Relaxed point defects in BPH (Cm)

Each is one defect in a periodic cell, named by the atoms that it adds and removes. Nearby atoms may have rearranged, and its site needn't be the most stable one. Unless it was free, the lattice is the bulk crystal's, which may come from another functional.

Si in place of one P atom (B30H30P29Si, charge -1), loosely relaxed in r2SCAN+rVV10:
90
Lattice="-7.4843 -4.8068 0.0556 -7.4843 4.8068 0.0556 1.8163 -4.8068 -13.698" pbc="T T T"
B -4.663 -6.424 -13.569
B -4.66 -3.184 -13.568
B -12.158 -4.801 -13.481
H -1.176 -6.411 -13.237
H -8.651 -4.803 -13.18
H -1.175 -3.196 -13.237
B -7.461 -8.001 -13.012
B -7.45 -4.804 -13.003
B -7.462 -1.609 -13.013
P -4.161 -8 -12.616
Si -4.063 -4.806 -12.593
P -4.163 -1.606 -12.619
H -2.767 -1.585 -12.381
H -2.589 -4.806 -12.347
H -10.25 -3.215 -12.323
P -7.058 -8.008 -11.087
P -7.046 -4.807 -11.084
P -7.06 -1.602 -11.088
B -5.062 -8.002 -10.874
B -5.064 -1.614 -10.875
B -5.067 -4.806 -10.849
H -9.002 -6.418 -10.377
H -1.502 -4.807 -10.418
H -9 -3.196 -10.376
B -7.797 -6.405 -10.243
B -7.795 -3.208 -10.242
B -7.785 0.001 -10.236
P -4.59 -6.395 -9.866
P -4.589 -3.218 -9.863
P -4.583 -0.001 -9.878
H -10.66 -4.807 -9.651
H -3.183 -3.206 -9.686
H -10.668 -1.602 -9.632
P -7.384 -6.412 -8.335
P -7.384 -3.204 -8.333
P -7.377 -0.001 -8.329
B -5.408 -6.423 -8.104
B -5.409 -3.193 -8.104
B -5.402 -0.002 -8.107
H -9.311 -4.807 -7.594
H -1.822 -3.21 -7.645
H -9.308 -1.596 -7.59
B -8.102 -4.809 -7.48
B -0.614 -3.206 -7.531
B -8.1 -1.603 -7.476
P -4.93 -4.808 -7.121
P -4.926 -1.602 -7.104
H -3.523 -4.806 -6.958
P -12.41 -3.209 -7.05
H -11.003 -3.203 -6.895
H -3.519 -1.604 -6.949
P -7.701 -4.81 -5.564
P -7.699 -1.604 -5.56
P -7.699 1.597 -5.558
H -2.175 -1.607 -5.38
B -5.72 -4.809 -5.331
H -9.66 -3.208 -5.324
B -5.721 -1.6 -5.315
H -9.661 -0.004 -5.331
B -5.72 1.596 -5.317
B -1.068 -1.604 -4.889
B -8.552 -3.207 -4.834
B -8.556 -0.003 -4.835
H -3.681 -3.212 -4.646
H -11.165 -1.601 -4.59
H -3.683 -0.004 -4.633
P -5.077 -3.21 -4.405
P -5.078 -0.002 -4.388
P -12.562 -1.601 -4.349
P -1.341 -1.605 -2.953
P -8.825 -3.203 -2.898
P -8.83 0 -2.9
H -10.227 -3.209 -2.685
H -2.742 -1.594 -2.74
H -10.232 0.002 -2.691
B -5.296 -3.205 -2.453
B -12.779 -1.6 -2.398
B -5.294 0.001 -2.434
B -8.183 -4.806 -2.022
H -4.184 -3.201 -1.965
B -8.188 -1.599 -2.022
B -8.187 1.6 -2.022
H -11.667 -1.601 -1.909
H -4.182 0.003 -1.946
P -6.206 -1.609 -1.813
P -6.205 1.614 -1.81
P -13.686 0.001 -1.747
P -8.451 -1.597 -0.064
P -0.99 0.002 -0.123
P -8.449 1.602 -0.063

Si in place of one P atom (B30H30P29Si, charge +1), loosely relaxed in r2SCAN+rVV10:
90
Lattice="-7.4843 -4.8068 0.0556 -7.4843 4.8068 0.0556 1.8163 -4.8068 -13.698" pbc="T T T"
B -4.664 -6.426 -13.537
B -12.163 -4.816 -13.504
B -4.677 -3.209 -13.546
H -1.185 -6.417 -13.242
H -8.658 -4.82 -13.205
H -1.179 -3.202 -13.247
B -7.464 -8.017 -13.018
B -7.46 -4.818 -13.019
B -7.47 -1.607 -13.011
P -4.153 -8.029 -12.594
P -4.149 -4.814 -12.604
P -4.158 -1.607 -12.603
H -2.75 -4.802 -12.383
H -2.758 -1.604 -12.391
H -10.237 -3.238 -12.322
P -7.051 -8.027 -11.092
P -7.053 -4.816 -11.098
P -7.059 -1.612 -11.086
B -5.059 -4.816 -10.878
B -5.064 -1.611 -10.872
B -12.543 -3.222 -10.811
H -1.516 -4.812 -10.451
H -8.994 -6.419 -10.396
H -8.998 -3.223 -10.406
B -7.79 -6.42 -10.259
B -7.796 -3.22 -10.249
B -7.798 -0.004 -10.246
P -4.566 -6.417 -9.887
P -4.573 -3.216 -9.882
P -4.575 -0.016 -9.866
H -3.166 -3.213 -9.705
H -10.643 -1.611 -9.659
H -10.652 -4.824 -9.641
P -7.372 -6.424 -8.341
P -7.391 -3.215 -8.336
P -7.389 -0.019 -8.333
B -5.396 -6.42 -8.133
B -5.409 -3.218 -8.128
B -5.409 -0.017 -8.108
H -9.318 -4.841 -7.586
H -1.829 -3.208 -7.633
B -0.62 -3.203 -7.552
H -9.323 -1.612 -7.591
B -8.109 -4.835 -7.5
B -8.113 -1.615 -7.485
P -4.908 -4.817 -7.139
P -12.38 -3.208 -7.092
P -4.93 -1.627 -7.122
H -3.499 -4.815 -6.995
H -10.971 -3.21 -6.961
H -3.52 -1.634 -6.955
P -7.673 -4.792 -5.561
P -7.7 -1.622 -5.578
P -7.671 1.576 -5.558
B -5.725 -1.662 -5.353
B -5.654 1.636 -5.365
B -5.668 -4.822 -5.335
H -9.645 -3.191 -5.333
H -9.643 0.01 -5.325
H -2.839 -0.615 -5.036
B -8.546 -3.205 -4.831
B -0.757 -1.61 -4.787
H -3.38 -0.063 -4.846
B -8.54 -0.016 -4.83
H -3.68 -3.208 -4.649
H -11.135 -1.59 -4.574
P -5.079 -3.213 -4.409
P -12.534 -1.606 -4.354
Si -5.302 -0.03 -4.358
P -8.82 -3.2 -2.9
P -1.351 -1.626 -2.944
P -8.818 -0.022 -2.895
H -2.766 -1.624 -2.831
H -10.22 -3.189 -2.684
H -10.218 -0.027 -2.682
B -5.28 -3.218 -2.447
B -12.773 -1.611 -2.389
B -5.263 -0.013 -2.385
B -8.183 -4.807 -2.043
H -4.166 -3.238 -1.959
B -8.157 -1.611 -2.019
B -8.172 1.579 -2.031
H -11.659 -1.601 -1.902
H -4.147 0.009 -1.902
P -6.181 -1.618 -1.789
P -13.687 -0.009 -1.762
P -6.192 1.596 -1.8
P -8.458 -1.613 -0.068
P -0.991 -0.012 -0.13
P -8.469 1.601 -0.064
